Relaxed surfaces of Be2Sn2AsP3 (C2)

Miller indices refer to the conventional cell with roughly a = 12.3 Å, b = 5.5 Å, c = 5.5 Å, beta = 116.2°. A slab's termination, or an adsorbate's site, needn't be the most stable one. Unless it was free, the lattice is the bulk crystal's, which may come from another functional.

A (201) slab (8 As, 16 Be, 24 P and 16 Sn atoms), relaxed in r2SCAN+rVV10:
64
Lattice="5.4443 0 0 0 19.6356 0 0 0 26.4248" pbc="T T F"
Sn 0.507 7.377 7.054
As 2.281 0.938 7.412
P 3.987 5.731 7.564
P 1.416 15.912 7.713
Sn 2.644 18.109 8.032
Be 4.844 3.998 8.447
P 1.558 12.165 8.374
P 4.127 1.924 8.619
Be 2.414 14.127 8.59
P 1.301 8.514 9.298
Be 2.436 10.431 9.265
Be 0.055 0.445 9.399
Sn 2.73 6.411 9.627
P 4.317 18.356 9.835
Sn 0.163 16.223 9.891
As 1.005 4.411 10.054
As 3.873 14.351 10.223
Sn 0.121 12.392 10.362
P 4.104 10.329 10.635
Sn 2.745 2.567 10.666
P 1.399 0.509 11.025
Be 5.396 8.604 11.036
P 4.358 6.724 11.534
Be 2.781 18.485 11.467
P 1.738 16.605 11.819
Be 5.412 4.873 12.053
Be 2.777 14.728 12.2
P 1.397 13.043 12.505
P 4.099 3.241 12.682
Sn 2.806 10.971 12.723
Sn 0.024 1.147 13.027
As 1.076 9.034 12.987
Sn 2.746 7.116 13.398
As 3.798 18.864 13.438
P 1.377 5.021 13.743
Sn 0.083 16.928 13.702
P 4.12 14.855 13.92
Be 0.055 13.17 14.224
Be 2.69 3.39 14.372
P 4.46 11.294 14.606
P 1.636 1.539 14.891
Be 0.059 9.413 14.957
P 4.121 7.753 15.4
Be 2.674 19.294 15.388
Sn 0.023 5.695 15.759
P 1.382 17.569 15.79
Sn 2.843 15.507 16.063
As 1.151 13.548 16.202
As 3.727 3.852 16.371
Sn 2.885 11.675 16.534
P 1.595 9.542 16.59
Sn 0.008 1.852 16.797
Be 2.777 7.818 17.026
P 4.023 19.385 17.126
Be 5.158 17.467 17.159
P 1.405 6.338 17.806
Be 5.136 13.771 17.835
Be 2.122 4.265 17.978
P 4.28 15.733 18.051
Sn 5.366 9.789 18.393
P 4.138 11.987 18.712
P 1.265 2.532 18.861
As 5.004 7.324 19.013
Sn 3.229 0.886 19.371

A (100) slab (6 As, 12 Be, 18 P and 12 Sn atoms), relaxed in r2SCAN+rVV10:
48
Lattice="5.4443 0 0 0 10.8903 0 0 0 30.7047" pbc="T T F"
P 2.12 3.125 7.185
P 3.5 4.918 7.165
Sn 0.104 4.056 8.426
Sn 4.902 10.289 8.389
Be 2.512 1.74 8.769
Be 3.009 6.252 8.754
P 1.614 0.006 9.732
As 3.885 8.146 9.669
As 4.019 2.672 10.011
P 1.577 5.4 9.995
Be 2.721 9.538 11.143
Be 2.759 4.111 11.317
Sn 0.049 6.869 11.255
Sn 0.188 1.279 11.384
P 4.143 5.203 12.611
P 1.431 8.484 12.593
P 4.122 10.554 12.585
P 1.498 2.974 12.681
Be 0.05 4.044 13.936
Be 0.017 9.473 13.938
Sn 2.86 1.34 14.014
Sn 2.799 6.847 13.958
As 1.109 5.464 15.347
P 4.482 2.723 15.352
P 4.427 8.168 15.352
As 1.109 10.872 15.357
Sn 2.86 4.105 16.691
Sn 2.799 9.488 16.747
Be 0.05 1.401 16.768
Be 0.017 6.863 16.767
P 1.498 2.471 18.024
P 4.143 0.242 18.094
P 4.122 5.781 18.12
P 1.431 7.852 18.112
Sn 0.188 4.166 19.321
Be 2.759 1.335 19.388
Sn 0.049 9.466 19.45
Be 2.721 6.798 19.562
P 1.577 0.045 20.71
As 4.019 2.773 20.694
P 1.614 5.439 20.973
As 3.885 8.189 21.036
Be 2.512 3.705 21.935
Be 3.009 10.083 21.951
Sn 0.104 1.389 22.279
Sn 4.902 6.047 22.316
P 3.5 0.527 23.539
P 2.12 2.32 23.52

A (11-1) slab (3 As, 6 Be, 9 P and 6 Sn atoms), relaxed in r2SCAN+rVV10 with the first 8 atoms held:
24
Lattice="6.6854 0 0 -2.2656 6.3052 0 0 0 24.2982" pbc="T T F"
P 0.389 5.348 10.99
Be 4.984 4.686 11.124
Sn 2.753 1.553 11.218
P 5.082 2.51 11.373
As 3.962 5.687 12.888
Be 6.09 1.637 13.117
Sn 1.584 4.695 13.113
P 1.51 2.191 13.308
P 4.953 2.175 7.097
P 0.777 5.577 7.28
Be 3.076 1.338 7.729
Sn -1.392 4.573 7.718
As 1.765 2.544 9.029
Be 1.569 4.798 9.207
Sn 6.083 1.54 9.257
P 3.676 5.353 9.445
P 4.805 2.213 14.834
Be 2.711 1.564 15.051
Sn 4.967 4.704 15.09
P 0.6 5.683 15.22
Be 1.9 4.594 16.502
Sn -0.286 1.429 16.585
As 1.943 2.457 17.09
P 3.773 5.354 17.207

A (10-1) slab (8 As, 16 Be, 24 P and 16 Sn atoms), relaxed in r2SCAN+rVV10:
64
Lattice="10.8887 0 0 0 10.9488 0 0 0 25.1703" pbc="T T F"
P 10.072 7.707 7.619
P 3.643 8.708 7.596
As 2.056 10.258 7.636
P 0.702 6.249 7.749
Sn 8.375 1.633 8.247
Sn 5.369 3.779 8.194
Sn 10.624 3.925 8.419
Sn 3.163 1.601 8.5
Be 2.644 6.991 8.483
Be 0.068 9.441 8.593
Be 8.449 7.045 8.784
Be 5.205 9.42 8.825
P 6.839 8.221 9.513
P 9.873 0.03 9.711
As 3.782 5.405 9.684
P 1.411 8.215 9.814
P 4.562 0.102 9.996
P 1.397 2.743 9.998
As 9.093 5.346 10.002
P 6.848 2.708 10.072
Be 0.06 1.405 11.076
Sn 8.271 9.614 11.135
Be 2.66 4.068 11.188
Sn 5.459 6.779 11.152
Be 5.559 1.455 11.294
Sn 10.829 6.779 11.312
Sn 2.924 9.625 11.276
Be 8.057 3.973 11.377
P 4.052 2.713 12.296
P 9.627 2.736 12.298
As 1.132 0.018 12.54
P 1.629 5.433 12.568
P 7.074 5.48 12.603
As 6.576 10.896 12.63
P 4.182 8.177 12.872
P 9.496 8.2 12.874
Be 2.612 6.941 13.793
Sn 8.368 1.288 13.894
Sn 5.384 4.134 13.859
Be 0.115 9.459 13.877
Sn 2.827 1.299 14.035
Sn 0.014 4.134 14.018
Be 8.104 6.845 13.982
Be 5.505 9.508 14.095
P 1.404 8.205 15.098
As 3.648 5.568 15.168
P 6.841 8.171 15.173
P 10.007 10.812 15.174
P 6.855 2.698 15.356
As 9.226 5.508 15.486
P 4.429 10.883 15.459
P 1.394 2.692 15.658
Be 10.649 1.494 16.345
Be 3.005 3.869 16.387
Be 5.512 1.472 16.577
Be 8.088 3.922 16.687
Sn 8.608 9.312 16.67
Sn 5.179 6.988 16.751
Sn 2.93 9.281 16.923
Sn 10.813 7.135 16.976
P 6.146 4.664 17.421
As 7.5 0.655 17.534
P 9.087 2.205 17.574
P 4.627 3.206 17.551

A (11-1) slab (5 As, 10 Be, 15 P and 10 Sn atoms), relaxed in r2SCAN+rVV10 with the first 16 atoms held:
40
Lattice="6.6854 0 0 -2.2656 6.3052 0 0 0 32.0145" pbc="T T F"
P 0.389 5.348 12.942
Be 4.984 4.686 13.076
Sn 2.753 1.553 13.17
P 5.082 2.51 13.324
As 3.962 5.687 14.84
Be 6.09 1.637 15.069
Sn 1.584 4.695 15.065
P 1.51 2.191 15.26
P 4.857 2.201 16.792
Be 2.768 1.539 16.926
Sn 4.956 4.712 17.02
P 0.599 5.668 17.174
As 1.745 2.539 18.69
Sn 6.052 1.548 18.915
Be 1.607 4.795 18.919
P 3.713 5.349 19.11
As 4.033 5.604 7.015
P 1.626 2.057 7.289
Sn 1.858 4.422 7.744
Be -0.306 1.403 7.824
Be 2.763 1.555 9.131
P 4.868 2.178 9.1
Sn 4.981 4.696 9.279
P 0.595 5.698 9.482
As 1.771 2.512 10.972
Sn 6.073 1.531 11.23
Be 1.623 4.777 11.236
P 3.736 5.327 11.394
P 0.382 5.349 20.637
Be 4.979 4.694 20.756
Sn 2.742 1.556 20.87
P 5.075 2.515 21.034
As 3.932 5.738 22.534
Be 6.051 1.68 22.836
Sn 1.59 4.692 22.77
P 1.493 2.19 22.978
Be 3.002 1.358 24.242
Sn -1.497 4.441 24.359
P 4.958 2.055 24.731
P 0.641 5.604 24.916

A (11-1) slab (5 As, 10 Be, 15 P and 10 Sn atoms), relaxed in r2SCAN+rVV10 with the first 16 atoms held:
40
Lattice="6.6854 0 0 -2.2656 6.3052 0 0 0 31.9982" pbc="T T F"
As 3.962 5.687 12.888
Be 6.09 1.637 13.117
Sn 1.584 4.695 13.113
P 1.51 2.191 13.308
P 4.857 2.201 14.84
Be 2.768 1.539 14.974
Sn 4.956 4.712 15.068
P 0.599 5.668 15.223
As 1.745 2.539 16.738
Sn 6.052 1.548 16.963
Be 1.607 4.795 16.967
P 3.713 5.349 17.158
P 0.375 5.359 18.69
Be 4.971 4.697 18.824
Sn 2.739 1.565 18.919
P 5.068 2.521 19.073
P 4.964 2.171 7.103
P 0.787 5.577 7.275
Be 3.087 1.335 7.734
Sn -1.381 4.571 7.722
As 1.777 2.542 9.033
Be 1.579 4.796 9.2
Sn 6.094 1.538 9.265
P 3.684 5.349 9.452
P 0.398 5.344 10.979
Be 4.989 4.683 11.139
Sn 2.763 1.553 11.224
P 5.093 2.509 11.38
As 3.969 5.689 20.596
Be 6.081 1.642 20.795
Sn 1.584 4.705 20.799
P 1.506 2.199 21.028
P 4.805 2.217 22.527
Be 2.711 1.574 22.763
Sn 4.967 4.708 22.797
P 0.601 5.69 22.91
Be 1.899 4.604 24.196
Sn -0.286 1.432 24.282
As 1.937 2.47 24.796
P 3.77 5.357 24.914
